Relaxed surfaces of MoCN2Nb2 (Amm2)

Miller indices refer to the conventional cell with roughly a = 2.9 Å, b = 9.0 Å, c = 5.2 Å. A slab's termination, or an adsorbate's site, needn't be the most stable one. Unless it was free, the lattice is the bulk crystal's, which may come from another functional.

A (111) slab (5 C, 5 Mo, 10 N and 10 Nb atoms), relaxed in r2SCAN with the first 10 atoms held:
30
Lattice="5.2575 0 0 -2.5494 5.3539 0 0 0 26.3656" pbc="T T F"
Nb -0.051 1.375 11.154
C 0.971 3.238 11.676
N 3.589 2.334 12.256
Nb 2.599 4.198 12.778
N 0.543 0.883 13.187
Mo 2.538 0.906 13.172
Nb -0.051 2.936 13.587
C 0.971 4.799 14.109
N -1.669 3.894 14.69
Nb -0.109 0.405 15.211
N 1.019 4.709 7.535
Nb 2.651 1.078 8.03
N 3.313 3.099 8.339
Mo -0.002 3.341 8.446
Nb 2.673 5.088 8.718
C 0.944 1.691 9.176
N 3.599 0.785 9.837
Nb 2.587 2.63 10.355
Mo -0.023 4.686 10.709
N -2.03 4.679 10.754
N 0.527 2.443 15.614
Mo 2.521 2.479 15.616
Nb -0.056 4.493 16.01
C 3.522 1.002 16.541
N 0.873 0.078 17.141
Nb -0.137 2.019 17.662
Mo 2.515 3.911 17.929
N 0.578 3.962 18.018
Nb 2.572 0.7 18.365
C 3.392 2.491 18.902

A (120) slab (5 C, 5 Mo, 10 N and 10 Nb atoms), relaxed in r2SCAN:
30
Lattice="5.1776 0 0 -2.5888 5.4126 0 0 0 26.4246" pbc="T T F"
N -0.946 4.724 7.518
Nb 2.587 0.97 8.04
C 1.88 3.046 8.295
Mo -0.058 3.259 8.424
Nb 2.549 5.077 8.702
N 4.215 1.637 9.261
N 1.618 0.709 9.85
Nb 2.597 2.57 10.359
Mo -0.011 4.623 10.747
C 1.991 4.63 10.759
Nb 0.008 1.273 11.164
N -0.968 3.149 11.711
N 1.621 2.235 12.277
Nb 2.601 4.114 12.8
Mo 2.581 0.763 13.212
C 4.565 0.763 13.212
Nb 0.012 2.825 13.625
N -0.968 4.703 14.148
N 1.621 3.79 14.714
Nb 0.008 0.253 15.261
C -0.598 2.309 15.665
Mo 2.578 2.316 15.678
Nb 0.008 4.368 16.066
N 1.618 0.817 16.575
N 1.627 5.302 17.163
Nb -0.04 1.862 17.722
Mo 2.53 3.679 18.001
C -0.708 3.892 18.129
Nb 2.587 0.556 18.385
N 1.643 2.214 18.907

A (001) slab (5 C, 5 Mo, 10 N and 10 Nb atoms), relaxed in r2SCAN with the first 11 atoms held:
30
Lattice="2.8908 0 0 0 9.1519 0 0 0 26.1159" pbc="T T F"
Mo 0 4.576 10.937
Nb 1.445 1.522 10.96
Nb 1.445 7.629 10.96
N 0 1.749 12.568
N 0 7.402 12.568
C 0 4.576 12.932
Mo 0 0 13.526
Nb 1.445 3.053 13.548
Nb 1.445 6.098 13.548
N 0 2.826 15.156
N 0 6.325 15.156
N 0 1.689 7.49
N 0 7.462 7.49
C 0 4.576 7.882
Mo 0 0 8.324
Nb 1.445 3.005 8.312
Nb 1.445 6.147 8.312
N 0 2.826 9.99
N 0 6.326 9.99
C 0 0 10.351
C 0 0 15.498
Nb 1.445 1.512 16.106
Nb 1.445 7.64 16.106
Mo 0 4.576 16.189
N 0 1.726 17.703
N 0 7.426 17.703
C 0 4.576 18.272
Nb 1.445 3.02 18.606
Nb 1.445 6.132 18.606
Mo 0 0 18.654

A (131) slab (6 C, 6 Mo, 12 N and 12 Nb atoms), relaxed in r2SCAN with the first 12 atoms held:
36
Lattice="5.9299 0 0 0.8511 5.9391 0 0 0 25.486" pbc="T T F"
Mo 3.091 3.211 11.279
N 0.845 5.87 11.749
N 2.255 1.565 12.035
C 4.833 3.831 12.029
Nb 3.815 0.061 12.262
Nb 6.076 2.045 12.258
Mo 1.682 4.82 13.224
N 4.515 1.54 13.694
N 0.845 3.174 13.979
C 3.424 5.44 13.973
Nb 2.406 1.67 14.207
Nb 4.667 3.654 14.203
Mo 5.759 0.149 7.586
N 3.585 2.738 7.904
C 1.651 0.513 8.084
N 5.99 4.353 8.152
Nb 1.598 2.718 8.443
Nb 3.88 4.66 8.459
Mo 4.51 1.578 9.19
N 2.269 4.255 9.817
C 6.231 2.22 10.084
N 4.516 5.901 10.093
Nb 1.569 0.421 10.285
Nb 6.103 4.378 10.315
Mo 5.324 0.513 15.207
N 3.13 3.12 15.661
C 1.18 1.138 15.914
N 5.343 4.767 15.914
Nb 3.223 5.251 16.145
Nb 1.006 3.306 16.161
Mo 4.017 1.967 17.09
N 1.6 4.873 17.528
N 3.124 0.382 17.902
C 5.666 2.713 17.918
Nb 5.55 4.912 17.947
Nb 1.002 0.943 17.952
